Relaxed structures from a DFT study of S substituting for Ni at the coincidence interface of NiAl(110) with Si-terminated 3C-SiC(111)

They can include metastable forms and reference structures, such as a clean host or a free molecule. Learned potentials proposed many of the starting structures, and made any amorphous part.

A slab (Al60C56Ni59SSi56, net moment 1 μB), relaxed in r2SCAN with the first 48 atoms held:
232
Lattice="0 8.0993 0 -14.3177 0 0 0 0 33.24" pbc="T T F"
Si -14.271 0.016 14.029
Si -2.995 0.574 14.04
Si -0.983 2.911 14
Si -4.018 3.498 13.998
Si -13.252 5.197 14.044
Si -1.98 5.768 14.022
Si -5.034 6.35 14.031
Si -8.126 6.944 14.022
Si -6.059 1.154 14.105
Si -9.154 1.729 14.142
Si -12.248 2.318 14.051
Si -7.07 4.089 14.058
Si -10.185 4.643 14.057
Si -11.228 7.547 14.056
C -2.678 2.324 14.635
C -5.705 2.917 14.592
C -0.622 4.632 14.622
C -3.672 5.217 14.618
C -12.92 6.954 14.571
C -1.64 7.537 14.625
C -4.682 0.003 14.721
C -10.888 1.192 14.744
C -13.958 1.771 14.692
C -8.787 3.513 14.713
C -11.867 4.051 14.686
C -6.752 5.821 14.674
C -9.829 6.373 14.699
C -7.776 0.564 14.789
Al -10.721 2.905 16.445
Ni -0.546 0.825 16.458
Ni -3.714 1.017 16.47
Al -13.605 2.851 16.503
Al -2.242 3.004 16.506
Al -5.167 3.062 16.527
Ni -9.293 4.966 16.465
Al -13.447 6.874 16.506
Al -2.092 6.977 16.52
Al -7.948 3.015 16.563
Ni -12.108 4.766 16.646
Ni -0.666 4.854 16.634
Ni -3.642 5.084 16.633
Ni -6.503 5.178 16.638
Al -10.624 6.894 16.598
Al -7.863 7.052 16.592
Al -5.022 7.127 16.579
Ni -11.882 0.852 16.651
Ni -6.678 0.978 16.685
Ni -9.283 0.918 16.761
S -10.519 2.874 4.867
Si -8.155 6.896 6.438
Si -3.041 0.55 6.463
Si -6.112 1.148 6.455
Si -0.986 2.877 6.454
Si -4.066 3.444 6.478
Si -7.144 4.016 6.537
Si -13.252 5.165 6.536
Si -2.011 5.754 6.476
Si -5.088 6.337 6.473
Si -11.231 7.486 6.512
Si -14.277 8.052 6.455
Si -9.27 1.783 6.596
Si -12.119 2.315 6.592
Si -10.218 4.47 6.602
C -7.865 0.587 6.993
C -13.876 1.727 6.984
C -9.864 6.277 7.007
C -2.683 2.293 7.069
C -5.769 2.875 7.105
C -0.638 4.606 7.09
C -3.716 5.19 7.078
C -6.793 5.771 7.092
C -12.915 6.914 7.108
C -1.664 7.504 7.074
C -4.754 8.087 7.071
C -10.874 1.095 7.219
C -8.813 3.45 7.236
C -11.905 4.032 7.229
Si -7.816 0.574 8.987
Si -13.921 1.723 8.978
Si -2.69 2.302 8.977
Si -5.757 2.878 9.014
Si -0.646 4.613 8.998
Si -3.713 5.197 8.984
Si -6.78 5.775 9
Si -9.847 6.324 9.004
Si -12.918 6.923 9.019
Si -1.665 7.504 8.979
Si -4.736 8.091 8.979
Si -10.874 1.121 9.093
Si -8.81 3.453 9.108
Si -11.9 4.035 9.101
C -12.579 0.566 9.638
C -1.311 1.153 9.571
C -4.39 1.726 9.607
C -13.602 3.453 9.628
C -2.345 4.044 9.589
C -5.415 4.628 9.608
C -8.475 5.208 9.644
C -11.539 5.786 9.645
C -0.297 6.356 9.609
C -3.368 6.941 9.594
C -6.445 7.525 9.589
C -9.494 8.072 9.626
C -7.451 2.291 9.658
C -10.522 2.872 9.691
Si -12.583 0.575 11.541
Si -1.322 1.158 11.493
Si -4.387 1.732 11.519
Si -13.603 3.467 11.527
Si -2.343 4.054 11.492
Si -5.405 4.629 11.514
Si -8.469 5.205 11.546
Si -11.542 5.786 11.55
Si -0.294 6.361 11.518
Si -3.358 6.944 11.503
Si -6.425 7.528 11.516
Si -9.492 8.094 11.549
Si -7.443 2.299 11.573
Si -10.519 2.882 11.587
C -14.281 0.017 12.122
C -3.019 0.586 12.118
C -0.984 2.897 12.104
C -4.034 3.48 12.094
C -7.105 4.057 12.142
C -13.239 5.203 12.121
C -1.993 5.793 12.104
C -5.061 6.38 12.116
C -8.124 6.953 12.142
C -6.082 1.147 12.169
C -9.149 1.728 12.206
C -12.235 2.316 12.158
C -10.167 4.634 12.16
C -11.192 7.535 12.152
Al -2.14 0.928 18.43
Ni -0.647 6.975 18.447
Al -13.551 0.882 18.499
Al -5.044 0.973 18.535
Ni -0.721 2.916 18.508
Ni -6.51 3.004 18.522
Ni -3.642 2.978 18.468
Al -2.142 4.974 18.544
Ni -12.1 6.945 18.509
Ni -3.56 7.024 18.524
Ni -12.129 2.877 18.556
Ni -9.33 2.936 18.561
Al -13.565 4.924 18.567
Al -10.698 4.936 18.574
Al -7.906 4.994 18.583
Al -5.041 5.017 18.579
Ni -9.277 7.007 18.609
Ni -6.459 7.058 18.608
Al -10.702 0.9 18.681
Al -7.897 0.952 18.702
Ni -3.563 0.917 20.494
Ni -0.712 0.936 20.481
Al -2.154 2.939 20.53
Al -2.121 7.005 20.537
Ni -12.176 0.937 20.606
Ni -6.428 0.909 20.624
Al -13.596 2.938 20.57
Al -10.726 2.948 20.634
Al -5.021 2.948 20.569
Al -7.883 2.957 20.632
Ni -12.162 4.961 20.578
Ni -9.306 4.984 20.599
Ni -6.444 4.979 20.587
Ni -3.568 4.969 20.569
Ni -0.709 4.966 20.565
Al -13.591 6.996 20.551
Al -10.744 6.987 20.618
Al -7.868 6.995 20.644
Al -4.988 7.004 20.588
Ni -9.307 0.915 20.709
Al -2.138 0.918 22.545
Al -13.625 0.922 22.578
Al -4.975 0.923 22.587
Ni -6.437 2.936 22.648
Ni -3.556 2.951 22.586
Ni -0.723 2.951 22.596
Al -13.6 4.97 22.589
Al -10.74 4.969 22.624
Al -7.87 4.964 22.628
Al -4.998 4.963 22.593
Al -2.138 4.971 22.581
Ni -12.194 7.005 22.619
Ni -6.411 6.991 22.643
Ni -3.556 6.987 22.613
Ni -0.718 6.988 22.594
Al -10.759 0.922 22.654
Al -7.85 0.92 22.659
Ni -12.168 2.946 22.66
Ni -9.306 2.929 22.713
Ni -9.309 7.004 22.656
Ni -12.206 0.936 24.622
Ni -9.306 0.894 24.649
Ni -6.399 0.932 24.624
Ni -3.551 0.916 24.594
Ni -0.728 0.918 24.591
Al -13.636 2.943 24.616
Al -4.968 2.946 24.608
Al -2.144 2.944 24.608
Ni -12.188 4.945 24.612
Ni -9.305 4.992 24.628
Ni -6.414 4.958 24.61
Ni -3.559 4.974 24.608
Ni -0.72 4.965 24.609
Al -13.612 6.991 24.622
Al -10.764 6.991 24.649
Al -4.986 6.993 24.635
Al -2.136 6.993 24.619
Al -7.849 6.991 24.655
Al -10.705 2.944 24.763
Al -7.896 2.945 24.755
Ni -12.288 2.939 26.542
Ni -6.315 2.944 26.534
Ni -3.54 2.947 26.539
Ni -0.749 2.945 26.544
Ni -12.233 6.993 26.549
Ni -3.551 6.993 26.545
Ni -0.723 6.991 26.541
Ni -9.307 6.997 26.572
Ni -6.373 6.997 26.554
Al -10.795 0.9 26.691
Al -7.813 0.904 26.688
Al -2.141 0.916 26.74
Al -10.787 4.987 26.689
Al -7.817 4.987 26.686
Al -2.142 4.972 26.74
Al -13.64 0.917 26.757
Al -4.962 0.919 26.753
Al -13.629 4.968 26.752
Al -4.974 4.972 26.752

A slab (Al60C56Ni59SSi56, net moment 1.9 μB), relaxed in r2SCAN with the first 48 atoms held:
232
Lattice="0 8.0993 0 -14.3177 0 0 0 0 33.24" pbc="T T F"
Si -14.271 0.016 14.029
Si -2.995 0.574 14.04
Si -0.983 2.911 14
Si -4.018 3.498 13.998
Si -13.252 5.197 14.044
Si -1.98 5.768 14.022
Si -5.034 6.35 14.031
Si -8.126 6.944 14.022
Si -6.059 1.154 14.105
Si -9.154 1.729 14.142
Si -12.248 2.318 14.051
Si -7.07 4.089 14.058
Si -10.185 4.643 14.057
Si -11.228 7.547 14.056
C -2.678 2.324 14.635
C -5.705 2.917 14.592
C -0.622 4.632 14.622
C -3.672 5.217 14.618
C -12.92 6.954 14.571
C -1.64 7.537 14.625
C -4.682 0.003 14.721
C -10.888 1.192 14.744
C -13.958 1.771 14.692
C -8.787 3.513 14.713
C -11.867 4.051 14.686
C -6.752 5.821 14.674
C -9.829 6.373 14.699
C -7.776 0.564 14.789
Al -10.721 2.905 16.445
Ni -0.546 0.825 16.458
Ni -3.714 1.017 16.47
Al -13.605 2.851 16.503
Al -2.242 3.004 16.506
Al -5.167 3.062 16.527
Ni -9.293 4.966 16.465
Al -13.447 6.874 16.506
Al -2.092 6.977 16.52
Al -7.948 3.015 16.563
Ni -12.108 4.766 16.646
Ni -0.666 4.854 16.634
Ni -3.642 5.084 16.633
Ni -6.503 5.178 16.638
Al -10.624 6.894 16.598
Al -7.863 7.052 16.592
Al -5.022 7.127 16.579
Ni -11.882 0.852 16.651
Ni -6.678 0.978 16.685
Ni -9.283 0.918 16.761
Si -3.042 0.544 6.502
Si -6.115 1.131 6.514
Si -9.178 1.706 6.527
Si -12.237 2.282 6.518
Si -0.994 2.859 6.504
Si -4.072 3.437 6.508
Si -7.138 4.016 6.523
Si -10.189 4.599 6.529
Si -13.256 5.172 6.512
Si -2.015 5.748 6.5
Si -5.091 6.333 6.505
Si -8.151 6.918 6.52
Si -11.214 7.49 6.519
Si -14.284 8.065 6.506
C -7.808 0.56 7.125
C -10.874 1.133 7.127
C -13.941 1.711 7.104
C -2.697 2.289 7.098
C -5.767 2.871 7.121
C -8.831 3.446 7.136
C -11.889 4.025 7.121
C -0.642 4.603 7.098
C -3.718 5.184 7.096
C -6.787 5.763 7.113
C -9.846 6.344 7.125
C -12.914 6.918 7.111
C -1.67 7.493 7.096
C -4.743 8.077 7.102
Si -7.803 0.567 9.028
Si -10.869 1.142 9.028
Si -13.94 1.717 9.007
Si -2.695 2.296 9.002
Si -5.763 2.876 9.024
Si -8.825 3.453 9.038
Si -11.887 4.032 9.025
Si -0.64 4.612 9.001
Si -3.713 5.192 9
Si -6.781 5.771 9.016
Si -9.844 6.352 9.027
Si -12.912 6.925 9.014
Si -1.666 7.501 9.001
Si -4.738 8.083 9.007
C -12.57 0.569 9.635
C -1.327 1.146 9.612
C -4.396 1.723 9.628
C -13.591 3.458 9.622
C -2.342 4.042 9.605
C -5.413 4.623 9.626
C -8.479 5.201 9.643
C -11.542 5.778 9.639
C -0.294 6.355 9.62
C -3.368 6.934 9.616
C -6.436 7.513 9.633
C -7.46 2.304 9.662
C -10.523 2.88 9.66
C -9.501 8.096 9.651
Si -9.499 0.006 11.547
Si -12.574 0.575 11.53
Si -1.327 1.154 11.507
Si -4.392 1.73 11.529
Si -13.593 3.47 11.516
Si -2.34 4.053 11.497
Si -5.405 4.628 11.521
Si -8.472 5.2 11.537
Si -11.544 5.78 11.537
Si -0.29 6.361 11.52
Si -3.358 6.941 11.515
Si -6.424 7.523 11.53
Si -7.451 2.308 11.568
Si -10.519 2.886 11.561
C -14.276 0.018 12.13
C -3.024 0.584 12.138
C -0.979 2.897 12.112
C -4.033 3.478 12.106
C -13.239 5.202 12.133
C -1.99 5.793 12.116
C -5.059 6.376 12.136
C -8.129 6.952 12.148
C -6.089 1.149 12.181
C -9.153 1.736 12.216
C -12.23 2.316 12.159
C -7.105 4.06 12.155
C -10.17 4.632 12.163
C -11.192 7.53 12.16
Al -2.138 0.929 18.432
Ni -0.648 6.976 18.449
Al -13.551 0.883 18.499
Al -5.044 0.975 18.534
Ni -0.719 2.917 18.512
Ni -6.51 3.006 18.524
Ni -3.639 2.979 18.47
Al -2.141 4.976 18.546
Ni -12.102 6.946 18.517
Ni -3.558 7.027 18.526
Ni -12.131 2.879 18.556
Ni -9.334 2.94 18.554
Al -13.566 4.926 18.567
Al -10.7 4.938 18.575
Al -7.906 4.996 18.581
Al -5.039 5.019 18.579
Ni -9.279 7.006 18.614
Ni -6.46 7.059 18.613
Al -10.703 0.901 18.681
Al -7.899 0.953 18.699
Ni -3.562 0.922 20.491
Ni -0.705 0.936 20.488
Al -2.149 2.943 20.531
Al -2.12 7.008 20.537
Ni -12.176 0.936 20.607
Ni -6.434 0.914 20.623
Al -13.595 2.941 20.569
Al -10.727 2.951 20.631
Al -7.886 2.96 20.626
Al -5.022 2.952 20.568
Ni -12.162 4.966 20.577
Ni -9.308 4.989 20.595
Ni -6.449 4.984 20.586
Ni -3.567 4.972 20.568
Ni -0.701 4.972 20.571
Al -13.586 6.998 20.56
Al -10.744 6.99 20.628
Al -7.873 6.998 20.649
Al -4.988 7.009 20.585
Ni -9.308 0.914 20.707
Al -2.137 0.923 22.54
Al -13.613 0.926 22.596
Al -4.976 0.929 22.58
Ni -6.447 2.941 22.647
Ni -12.176 2.952 22.646
Ni -3.553 2.955 22.579
Ni -0.713 2.956 22.6
Al -13.589 4.979 22.607
Al -10.742 4.971 22.625
Al -7.874 4.971 22.631
Al -4.999 4.966 22.587
Al -2.138 4.976 22.576
Ni -12.188 7.011 22.646
Ni -6.409 6.995 22.636
Ni -3.559 6.991 22.61
Ni -0.713 6.994 22.59
Al -10.761 0.93 22.655
Al -7.855 0.924 22.663
Ni -9.297 2.936 22.695
Ni -9.312 7.009 22.68
Ni -6.395 0.941 24.618
Ni -3.557 0.922 24.589
Ni -0.738 0.917 24.584
Al -13.632 2.948 24.615
Al -2.143 2.949 24.598
Al -4.966 2.952 24.593
Ni -9.315 4.995 24.648
Ni -6.411 4.96 24.603
Ni -3.564 4.98 24.604
Ni -0.731 4.977 24.599
Al -13.611 6.997 24.637
Al -4.988 6.999 24.628
Al -2.142 6.998 24.61
Ni -12.167 0.934 24.677
Ni -9.317 0.904 24.668
Al -10.74 2.95 24.703
Ni -12.152 4.961 24.669
Al -10.749 6.997 24.656
Al -7.839 6.998 24.651
Al -7.912 2.95 24.762
Ni -6.299 2.95 26.52
Ni -0.758 2.949 26.535
Ni -3.543 2.952 26.528
Ni -3.557 6.998 26.541
Ni -0.753 6.996 26.538
Ni -12.373 2.942 26.608
Ni -12.173 6.998 26.56
Ni -9.29 7.002 26.572
Ni -6.365 7.004 26.555
Al -13.661 0.888 26.73
Al -7.79 0.908 26.681
Al -2.149 0.924 26.737
Al -13.651 5.007 26.727
Al -7.792 4.996 26.678
Al -2.148 4.974 26.737
Al -10.723 0.938 26.77
Al -4.958 0.925 26.756
Al -10.717 4.964 26.766
Al -4.969 4.977 26.752
S -10.656 2.955 28.03

A slab (Al60C56Ni59SSi56, net moment 10.9 μB), relaxed in r2SCAN with the first 48 atoms held:
232
Lattice="0 8.0993 0 -14.3177 0 0 0 0 33.24" pbc="T T F"
Si -14.271 0.016 14.029
Si -2.995 0.574 14.04
Si -0.983 2.911 14
Si -4.018 3.498 13.998
Si -13.252 5.197 14.044
Si -1.98 5.768 14.022
Si -5.034 6.35 14.031
Si -8.126 6.944 14.022
Si -6.059 1.154 14.105
Si -9.154 1.729 14.142
Si -12.248 2.318 14.051
Si -7.07 4.089 14.058
Si -10.185 4.643 14.057
Si -11.228 7.547 14.056
C -2.678 2.324 14.635
C -5.705 2.917 14.592
C -0.622 4.632 14.622
C -3.672 5.217 14.618
C -12.92 6.954 14.571
C -1.64 7.537 14.625
C -4.682 0.003 14.721
C -10.888 1.192 14.744
C -13.958 1.771 14.692
C -8.787 3.513 14.713
C -11.867 4.051 14.686
C -6.752 5.821 14.674
C -9.829 6.373 14.699
C -7.776 0.564 14.789
Al -10.721 2.905 16.445
Ni -0.546 0.825 16.458
Ni -3.714 1.017 16.47
Al -13.605 2.851 16.503
Al -2.242 3.004 16.506
Al -5.167 3.062 16.527
Ni -9.293 4.966 16.465
Al -13.447 6.874 16.506
Al -2.092 6.977 16.52
Al -7.948 3.015 16.563
Ni -12.108 4.766 16.646
Ni -0.666 4.854 16.634
Ni -3.642 5.084 16.633
Ni -6.503 5.178 16.638
Al -10.624 6.894 16.598
Al -7.863 7.052 16.592
Al -5.022 7.127 16.579
Ni -11.882 0.852 16.651
Ni -6.678 0.978 16.685
Ni -9.283 0.918 16.761
S -10.517 2.874 4.863
Si -8.155 6.898 6.438
Si -3.041 0.551 6.464
Si -6.106 1.144 6.455
Si -0.991 2.875 6.452
Si -4.063 3.447 6.476
Si -7.134 4.021 6.531
Si -13.258 5.166 6.531
Si -2.013 5.759 6.471
Si -5.086 6.337 6.471
Si -11.233 7.482 6.509
Si -14.279 8.053 6.455
Si -9.268 1.784 6.593
Si -12.12 2.315 6.59
Si -10.218 4.47 6.6
C -7.863 0.588 6.992
C -13.877 1.728 6.984
C -9.864 6.276 7.007
C -2.686 2.293 7.075
C -5.765 2.872 7.105
C -0.644 4.604 7.092
C -3.716 5.191 7.082
C -6.793 5.775 7.094
C -12.918 6.914 7.109
C -1.664 7.506 7.077
C -4.751 8.084 7.077
C -10.874 1.093 7.214
C -8.808 3.452 7.229
C -11.907 4.033 7.223
Si -7.816 0.575 8.986
Si -13.92 1.724 8.978
Si -2.691 2.301 8.98
Si -5.756 2.876 9.014
Si -0.648 4.612 8.999
Si -3.713 5.196 8.987
Si -6.78 5.776 9.002
Si -9.848 6.323 9.003
Si -12.919 6.923 9.019
Si -1.665 7.504 8.981
Si -4.735 8.089 8.983
Si -10.874 1.12 9.09
Si -8.809 3.453 9.103
Si -11.901 4.036 9.098
C -12.579 0.565 9.637
C -1.31 1.153 9.572
C -4.389 1.725 9.609
C -13.602 3.454 9.627
C -2.346 4.043 9.592
C -5.416 4.627 9.608
C -8.476 5.208 9.643
C -11.54 5.786 9.644
C -0.298 6.355 9.609
C -3.368 6.94 9.596
C -6.445 7.525 9.591
C -9.494 8.071 9.624
C -7.451 2.291 9.657
C -10.522 2.873 9.687
Si -12.583 0.575 11.54
Si -1.322 1.158 11.494
Si -4.387 1.731 11.52
Si -13.602 3.467 11.527
Si -2.343 4.054 11.493
Si -5.405 4.629 11.514
Si -8.47 5.205 11.545
Si -11.542 5.786 11.549
Si -0.295 6.361 11.519
Si -3.358 6.944 11.505
Si -6.426 7.528 11.516
Si -9.492 8.094 11.547
Si -7.444 2.299 11.572
Si -10.519 2.882 11.584
C -14.28 0.017 12.122
C -3.019 0.586 12.119
C -0.983 2.897 12.104
C -4.034 3.48 12.095
C -7.105 4.057 12.142
C -13.239 5.203 12.121
C -1.992 5.793 12.105
C -5.061 6.38 12.117
C -8.124 6.953 12.141
C -6.083 1.147 12.17
C -9.15 1.728 12.205
C -12.234 2.316 12.157
C -10.168 4.634 12.159
C -11.192 7.535 12.151
Al -2.14 0.928 18.43
Ni -0.647 6.975 18.447
Al -13.551 0.882 18.499
Al -5.044 0.973 18.535
Ni -0.721 2.916 18.508
Ni -6.51 3.004 18.522
Ni -3.642 2.978 18.468
Al -2.142 4.974 18.544
Ni -12.1 6.945 18.509
Ni -3.559 7.024 18.524
Ni -12.129 2.877 18.556
Ni -9.33 2.936 18.561
Al -13.565 4.924 18.567
Al -10.698 4.936 18.574
Al -7.906 4.994 18.582
Al -5.041 5.017 18.579
Ni -9.277 7.007 18.609
Ni -6.459 7.058 18.608
Al -10.702 0.9 18.681
Al -7.897 0.952 18.702
Ni -3.563 0.917 20.494
Ni -0.712 0.936 20.481
Al -2.154 2.939 20.53
Al -2.121 7.005 20.537
Ni -12.176 0.937 20.606
Ni -6.428 0.909 20.624
Al -13.596 2.938 20.569
Al -10.726 2.948 20.634
Al -5.021 2.948 20.569
Al -7.883 2.957 20.632
Ni -12.162 4.961 20.577
Ni -9.306 4.984 20.599
Ni -6.444 4.979 20.587
Ni -3.568 4.969 20.569
Ni -0.709 4.966 20.565
Al -13.591 6.996 20.55
Al -10.744 6.987 20.618
Al -7.868 6.995 20.644
Al -4.988 7.005 20.588
Ni -9.307 0.915 20.708
Al -2.138 0.918 22.544
Al -13.625 0.922 22.578
Al -4.975 0.923 22.586
Ni -6.437 2.936 22.648
Ni -3.556 2.951 22.586
Ni -0.723 2.951 22.596
Al -13.6 4.971 22.589
Al -10.74 4.969 22.624
Al -7.869 4.964 22.628
Al -4.998 4.963 22.593
Al -2.139 4.971 22.581
Ni -12.194 7.005 22.618
Ni -6.411 6.991 22.643
Ni -3.556 6.987 22.613
Ni -0.718 6.988 22.593
Al -10.759 0.922 22.654
Al -7.85 0.921 22.659
Ni -12.168 2.946 22.66
Ni -9.306 2.93 22.713
Ni -9.309 7.004 22.655
Ni -12.206 0.937 24.621
Ni -9.306 0.894 24.649
Ni -6.399 0.933 24.624
Ni -3.551 0.917 24.594
Ni -0.728 0.918 24.591
Al -13.636 2.944 24.616
Al -4.968 2.947 24.608
Al -2.144 2.944 24.607
Ni -12.188 4.945 24.612
Ni -9.305 4.993 24.628
Ni -6.414 4.959 24.61
Ni -3.559 4.975 24.608
Ni -0.72 4.965 24.609
Al -13.612 6.991 24.622
Al -10.764 6.991 24.648
Al -4.986 6.994 24.634
Al -2.136 6.993 24.619
Al -7.849 6.992 24.655
Al -10.705 2.944 24.763
Al -7.896 2.946 24.755
Ni -12.288 2.939 26.541
Ni -6.315 2.944 26.534
Ni -3.54 2.947 26.538
Ni -0.749 2.945 26.544
Ni -12.233 6.993 26.548
Ni -3.551 6.994 26.545
Ni -0.723 6.991 26.541
Ni -9.308 6.998 26.571
Ni -6.373 6.998 26.553
Al -10.795 0.901 26.691
Al -7.813 0.904 26.688
Al -2.141 0.916 26.739
Al -10.787 4.987 26.689
Al -7.817 4.988 26.685
Al -2.142 4.972 26.74
Al -13.64 0.917 26.756
Al -4.962 0.919 26.753
Al -13.628 4.969 26.752
Al -4.974 4.972 26.752

A slab (Al60C56Ni59SSi56, net moment 13.5 μB), relaxed in r2SCAN with the first 48 atoms held:
232
Lattice="0 8.0993 0 -14.3177 0 0 0 0 33.24" pbc="T T F"
Si -14.271 0.016 14.029
Si -2.995 0.574 14.04
Si -0.983 2.911 14
Si -4.018 3.498 13.998
Si -13.252 5.197 14.044
Si -1.98 5.768 14.022
Si -5.034 6.35 14.031
Si -8.126 6.944 14.022
Si -6.059 1.154 14.105
Si -9.154 1.729 14.142
Si -12.248 2.318 14.051
Si -7.07 4.089 14.058
Si -10.185 4.643 14.057
Si -11.228 7.547 14.056
C -2.678 2.324 14.635
C -5.705 2.917 14.592
C -0.622 4.632 14.622
C -3.672 5.217 14.618
C -12.92 6.954 14.571
C -1.64 7.537 14.625
C -4.682 0.003 14.721
C -10.888 1.192 14.744
C -13.958 1.771 14.692
C -8.787 3.513 14.713
C -11.867 4.051 14.686
C -6.752 5.821 14.674
C -9.829 6.373 14.699
C -7.776 0.564 14.789
Al -10.721 2.905 16.445
Ni -0.546 0.825 16.458
Ni -3.714 1.017 16.47
Al -13.605 2.851 16.503
Al -2.242 3.004 16.506
Al -5.167 3.062 16.527
Ni -9.293 4.966 16.465
Al -13.447 6.874 16.506
Al -2.092 6.977 16.52
Al -7.948 3.015 16.563
Ni -12.108 4.766 16.646
Ni -0.666 4.854 16.634
Ni -3.642 5.084 16.633
Ni -6.503 5.178 16.638
Al -10.624 6.894 16.598
Al -7.863 7.052 16.592
Al -5.022 7.127 16.579
Ni -11.882 0.852 16.651
Ni -6.678 0.978 16.685
Ni -9.283 0.918 16.761
Si -3.042 0.544 6.5
Si -6.114 1.128 6.512
Si -9.175 1.708 6.521
Si -12.237 2.284 6.515
Si -0.993 2.858 6.503
Si -4.07 3.438 6.506
Si -7.136 4.019 6.519
Si -10.193 4.599 6.524
Si -13.256 5.174 6.51
Si -2.016 5.751 6.498
Si -5.091 6.333 6.503
Si -8.154 6.916 6.517
Si -11.215 7.493 6.516
Si -14.284 8.065 6.504
C -7.809 0.558 7.125
C -10.873 1.135 7.125
C -13.941 1.709 7.106
C -2.697 2.289 7.099
C -5.767 2.869 7.12
C -8.83 3.448 7.134
C -11.892 4.025 7.123
C -0.644 4.603 7.098
C -3.719 5.183 7.098
C -6.787 5.764 7.114
C -9.85 6.344 7.125
C -12.915 6.918 7.112
C -1.67 7.495 7.097
C -4.743 8.076 7.104
Si -7.803 0.566 9.028
Si -10.869 1.142 9.027
Si -13.94 1.716 9.009
Si -2.695 2.296 9.003
Si -5.763 2.875 9.024
Si -8.824 3.454 9.037
Si -11.888 4.032 9.027
Si -0.641 4.611 9.002
Si -3.714 5.191 9.002
Si -6.781 5.771 9.017
Si -9.845 6.351 9.027
Si -12.912 6.924 9.015
Si -1.667 7.501 9.002
Si -4.737 8.082 9.008
C -12.569 0.569 9.634
C -1.327 1.146 9.613
C -4.396 1.723 9.628
C -13.592 3.458 9.622
C -2.343 4.041 9.605
C -5.414 4.623 9.625
C -8.479 5.201 9.642
C -11.542 5.778 9.64
C -0.294 6.355 9.62
C -3.367 6.933 9.616
C -6.436 7.513 9.634
C -9.501 8.096 9.649
C -7.46 2.303 9.66
C -10.522 2.88 9.658
Si -9.499 0.006 11.547
Si -12.573 0.575 11.53
Si -1.327 1.154 11.508
Si -4.392 1.73 11.529
Si -13.593 3.47 11.517
Si -2.339 4.053 11.498
Si -5.406 4.628 11.521
Si -8.472 5.2 11.536
Si -11.544 5.78 11.538
Si -0.29 6.361 11.52
Si -3.358 6.941 11.515
Si -6.425 7.523 11.53
Si -7.451 2.308 11.567
Si -10.519 2.886 11.561
C -14.276 0.018 12.129
C -3.024 0.584 12.137
C -0.978 2.897 12.111
C -4.033 3.478 12.106
C -13.239 5.202 12.132
C -1.99 5.793 12.116
C -5.059 6.376 12.135
C -8.13 6.952 12.147
C -6.09 1.149 12.18
C -9.153 1.736 12.214
C -12.23 2.316 12.158
C -7.105 4.06 12.154
C -10.169 4.632 12.162
C -11.192 7.53 12.16
Al -2.138 0.929 18.432
Ni -0.648 6.976 18.449
Al -13.552 0.883 18.499
Al -5.044 0.975 18.534
Ni -0.719 2.917 18.512
Ni -6.51 3.006 18.523
Ni -3.639 2.979 18.47
Al -2.141 4.976 18.546
Ni -12.101 6.946 18.517
Ni -3.558 7.027 18.526
Ni -12.131 2.878 18.555
Ni -9.334 2.94 18.554
Al -13.566 4.926 18.567
Al -10.7 4.938 18.575
Al -7.906 4.996 18.581
Al -5.039 5.019 18.579
Ni -9.279 7.006 18.614
Ni -6.46 7.059 18.613
Al -10.703 0.901 18.681
Al -7.899 0.953 18.699
Ni -3.563 0.921 20.491
Ni -0.705 0.936 20.488
Al -2.15 2.942 20.53
Al -2.12 7.008 20.537
Ni -12.176 0.935 20.606
Ni -6.434 0.913 20.623
Al -13.594 2.94 20.569
Al -10.727 2.951 20.631
Al -7.886 2.96 20.626
Al -5.022 2.952 20.568
Ni -12.162 4.965 20.577
Ni -9.308 4.988 20.595
Ni -6.449 4.983 20.586
Ni -3.568 4.971 20.567
Ni -0.701 4.971 20.571
Al -13.586 6.998 20.56
Al -10.744 6.989 20.628
Al -7.873 6.998 20.649
Al -4.988 7.008 20.585
Ni -9.308 0.913 20.707
Al -2.137 0.923 22.54
Al -13.613 0.925 22.596
Al -4.976 0.928 22.58
Ni -6.447 2.94 22.647
Ni -12.175 2.951 22.647
Ni -3.553 2.954 22.578
Ni -0.713 2.956 22.599
Al -13.59 4.978 22.607
Al -10.742 4.971 22.625
Al -7.874 4.97 22.631
Al -4.999 4.965 22.586
Al -2.138 4.975 22.576
Ni -12.188 7.01 22.648
Ni -6.409 6.995 22.635
Ni -3.559 6.991 22.609
Ni -0.713 6.994 22.59
Al -10.761 0.929 22.655
Al -7.855 0.923 22.663
Ni -9.297 2.935 22.695
Ni -9.313 7.009 22.681
Ni -6.394 0.94 24.618
Ni -3.557 0.921 24.589
Ni -0.739 0.916 24.584
Al -13.632 2.948 24.615
Al -2.143 2.949 24.597
Al -4.965 2.951 24.593
Ni -9.315 4.994 24.648
Ni -6.41 4.959 24.603
Ni -3.565 4.979 24.603
Ni -0.731 4.976 24.598
Al -13.612 6.996 24.636
Al -4.988 6.998 24.627
Al -2.142 6.997 24.609
Ni -12.168 0.933 24.676
Ni -9.317 0.903 24.669
Al -10.74 2.95 24.703
Ni -12.153 4.961 24.668
Al -10.749 6.996 24.657
Al -7.839 6.997 24.651
Al -7.912 2.95 24.762
Ni -6.298 2.949 26.52
Ni -0.759 2.948 26.534
Ni -3.542 2.951 26.527
Ni -3.557 6.998 26.541
Ni -0.754 6.995 26.538
Ni -12.374 2.941 26.608
Ni -12.175 6.998 26.56
Ni -9.289 7.002 26.572
Ni -6.365 7.003 26.555
Al -13.662 0.887 26.73
Al -7.79 0.907 26.681
Al -2.149 0.923 26.736
Al -13.651 5.006 26.726
Al -7.791 4.996 26.678
Al -2.149 4.973 26.737
Al -10.724 0.937 26.77
Al -4.958 0.924 26.756
Al -10.717 4.963 26.767
Al -4.969 4.976 26.752
S -10.66 2.955 28.032
